Relaxed surfaces of LuVO3 (Pnma)

Miller indices refer to the conventional cell with roughly a = 5.7 Å, b = 7.6 Å, c = 5.2 Å. A slab's termination, or an adsorbate's site, needn't be the most stable one. Unless it was free, the lattice is the bulk crystal's, which may come from another functional.

A (121) slab (12 Lu, 36 O and 12 V atoms, net moment 24 μB), relaxed in r2SCAN:
60
Lattice="7.646 0 0 -0.6277 10.6726 0 0 0 22.8465" pbc="T T F"
O 6.741 8.991 7.709
O 3.74 1.668 7.847
O -0.155 3.33 7.925
O 3.951 6.967 7.916
O 1.969 5.002 8.154
Lu 1.952 2.733 8.591
V 4.079 0.052 8.747
Lu 5.605 2.68 8.696
V 0.139 5.045 8.718
V -0.352 10.335 8.684
V 3.747 5.335 8.753
O 1.66 9.93 8.768
O 6.065 0.535 8.885
Lu 5.752 7.642 8.992
Lu 2.165 7.831 9.004
O 5.772 5.177 9.194
O 0.228 6.935 9.492
O 3.567 3.573 9.798
O 4.122 8.942 9.776
O 0.958 1.367 9.903
O 3.14 6.353 10.341
O 0.629 4.176 10.426
O 7.085 9.509 10.494
O 3.888 0.732 10.579
O 6.017 2.546 10.79
Lu 5.985 0.112 11.126
Lu 1.978 0.008 11.342
V 0.314 2.511 11.423
V 4.137 2.511 11.423
O 5.774 7.179 11.403
V 0 7.848 11.423
V 3.823 7.848 11.423
O 1.872 8.516 11.444
Lu 6.296 5.015 11.504
Lu 2.288 4.911 11.721
O 2.256 2.477 12.056
O 4.386 4.29 12.267
O -0.001 0.846 12.42
O 0.561 6.186 12.352
O 4.506 9.342 12.506
O 7.315 3.656 12.944
O 4.707 1.45 13.049
O 3.524 6.753 13.07
O -0.228 8.761 13.355
O 1.874 10.518 13.652
Lu 5.482 7.865 13.842
Lu 1.894 8.053 13.854
O 2.209 4.487 13.962
V 4.195 4.971 14.099
O 5.986 5.765 14.078
V 3.899 10.36 14.094
V -0.139 10.65 14.129
Lu 2.668 2.343 14.15
V 0.352 5.36 14.163
Lu 6.321 2.289 14.255
O 6.305 0.02 14.693
O 0.783 1.692 14.921
O 3.695 8.728 14.93
O 4.534 3.354 14.999
O 0.905 6.704 15.138

A (121) slab with OH added as an adsorbate (1 H, 12 Lu, 37 O and 12 V atoms, net moment 23 μB), relaxed in r2SCAN with the first 35 atoms held:
62
Lattice="7.646 0 0 -0.6277 10.6726 0 0 0 22.8465" pbc="T T F"
O 6.741 8.991 6.459
O 3.74 1.668 6.597
O -0.155 3.33 6.675
O 3.951 6.967 6.666
O 1.969 5.002 6.904
Lu 1.952 2.733 7.341
Lu 5.605 2.68 7.446
V -0.352 10.335 7.434
V 4.079 0.052 7.497
V 0.139 5.045 7.468
V 3.747 5.335 7.503
O 1.66 9.93 7.518
O 6.065 0.535 7.635
Lu 5.752 7.642 7.742
Lu 2.165 7.831 7.754
O 5.772 5.177 7.944
O 0.228 6.935 8.242
O 3.567 3.573 8.548
O 4.122 8.942 8.526
O 0.958 1.367 8.653
O 3.14 6.353 9.091
O 0.629 4.176 9.176
O 7.085 9.509 9.244
O 3.888 0.732 9.329
O 6.017 2.546 9.54
Lu 5.985 0.112 9.876
Lu 1.978 0.008 10.092
V 0.314 2.511 10.173
V 4.137 2.511 10.173
O 5.774 7.179 10.153
V 0 7.848 10.173
V 3.823 7.848 10.173
O 1.872 8.516 10.194
Lu 6.296 5.015 10.254
Lu 2.288 4.911 10.471
O 2.278 2.457 10.828
O 4.385 4.296 10.998
O 0.582 6.197 11.097
O -0.015 0.854 11.169
O 4.481 9.361 11.263
O 7.317 3.662 11.687
O 4.702 1.396 11.805
O 3.532 6.786 11.819
O -0.227 8.769 12.069
O 1.832 10.487 12.338
Lu 5.5 7.924 12.567
Lu 1.874 8.082 12.559
O 2.228 4.504 12.727
V 4.215 5.019 12.821
O 6.007 5.823 12.766
V 0.37 5.385 12.909
V 3.847 10.425 12.928
V -0.141 10.666 12.862
Lu 2.711 2.324 13.008
Lu 6.327 2.291 12.982
O 5.699 10.627 13.4
O 3.673 8.793 13.642
O 0.749 1.692 13.652
O 4.634 3.466 13.706
O 0.905 6.742 13.875
O 3.798 0.868 14.366
H 4.338 1.041 15.141

A (121) slab (12 Lu, 36 O and 12 V atoms, net moment 24 μB), relaxed in HSE06+D4 with the first 35 atoms held:
60
Lattice="7.646 0 0 -0.6277 10.6726 0 0 0 22.8465" pbc="T T F"
O 6.741 8.991 6.459
O 3.74 1.668 6.597
O -0.155 3.33 6.675
O 3.951 6.967 6.666
O 1.969 5.002 6.904
Lu 1.952 2.733 7.341
Lu 5.605 2.68 7.446
V -0.352 10.335 7.434
V 4.079 0.052 7.497
V 0.139 5.045 7.468
V 3.747 5.335 7.503
O 1.66 9.93 7.518
O 6.065 0.535 7.635
Lu 5.752 7.642 7.742
Lu 2.165 7.831 7.754
O 5.772 5.177 7.944
O 0.228 6.935 8.242
O 3.567 3.573 8.548
O 4.122 8.942 8.526
O 0.958 1.367 8.653
O 3.14 6.353 9.091
O 0.629 4.176 9.176
O 7.085 9.509 9.244
O 3.888 0.732 9.329
O 6.017 2.546 9.54
Lu 5.985 0.112 9.876
Lu 1.978 0.008 10.092
V 0.314 2.511 10.173
V 4.137 2.511 10.173
O 5.774 7.179 10.153
V 0 7.848 10.173
V 3.823 7.848 10.173
O 1.872 8.516 10.194
Lu 6.296 5.015 10.254
Lu 2.288 4.911 10.471
O 2.258 2.485 10.793
O 4.386 4.276 11.015
O 0.557 6.198 11.093
O 0.003 0.856 11.155
O 4.502 9.332 11.242
O 7.323 3.653 11.689
O 4.684 1.452 11.804
O 3.529 6.754 11.809
O -0.229 8.777 12.093
O 1.867 10.524 12.402
Lu 5.484 7.866 12.587
Lu 1.89 8.041 12.607
O 2.211 4.498 12.702
V 4.193 4.967 12.835
O 5.974 5.764 12.802
V 3.886 10.358 12.813
Lu 2.646 2.359 12.888
V 0.345 5.366 12.899
V -0.146 10.654 12.863
Lu 6.307 2.285 12.994
O 6.293 0.042 13.421
O 0.767 1.693 13.654
O 4.518 3.36 13.737
O 3.698 8.724 13.656
O 0.881 6.71 13.88

A (121) slab with OH added as an adsorbate (1 H, 12 Lu, 37 O and 12 V atoms, net moment 23 μB), relaxed in HSE06+D4 with the first 35 atoms held:
62
Lattice="7.646 0 0 -0.6277 10.6726 0 0 0 22.8465" pbc="T T F"
O 6.741 8.991 6.459
O 3.74 1.668 6.597
O -0.155 3.33 6.675
O 3.951 6.967 6.666
O 1.969 5.002 6.904
Lu 1.952 2.733 7.341
Lu 5.605 2.68 7.446
V -0.352 10.335 7.434
V 4.079 0.052 7.497
V 0.139 5.045 7.468
V 3.747 5.335 7.503
O 1.66 9.93 7.518
O 6.065 0.535 7.635
Lu 5.752 7.642 7.742
Lu 2.165 7.831 7.754
O 5.772 5.177 7.944
O 0.228 6.935 8.242
O 3.567 3.573 8.548
O 4.122 8.942 8.526
O 0.958 1.367 8.653
O 3.14 6.353 9.091
O 0.629 4.176 9.176
O 7.085 9.509 9.244
O 3.888 0.732 9.329
O 6.017 2.546 9.54
Lu 5.985 0.112 9.876
Lu 1.978 0.008 10.092
V 0.314 2.511 10.173
V 4.137 2.511 10.173
O 5.774 7.179 10.153
V 0 7.848 10.173
V 3.823 7.848 10.173
O 1.872 8.516 10.194
Lu 6.296 5.015 10.254
Lu 2.288 4.911 10.471
O 2.282 2.461 10.825
O 4.387 4.287 10.993
O 0.588 6.217 11.096
O -0.016 0.865 11.159
O 4.473 9.352 11.264
O 7.329 3.663 11.683
O 4.699 1.356 11.796
O 3.543 6.799 11.823
O -0.228 8.78 12.048
O 1.846 10.473 12.328
Lu 5.518 7.907 12.543
Lu 1.856 8.063 12.543
O 2.232 4.51 12.723
O 6.003 5.815 12.749
V 4.216 5.003 12.812
V 0.367 5.381 12.898
V 3.84 10.404 12.915
V -0.132 10.66 12.852
Lu 2.696 2.327 12.996
Lu 6.319 2.267 12.956
O 5.666 10.634 13.396
O 0.737 1.684 13.639
O 3.671 8.827 13.622
O 4.627 3.446 13.685
O 0.882 6.752 13.865
O 3.796 0.844 14.334
H 4.36 1.038 15.082
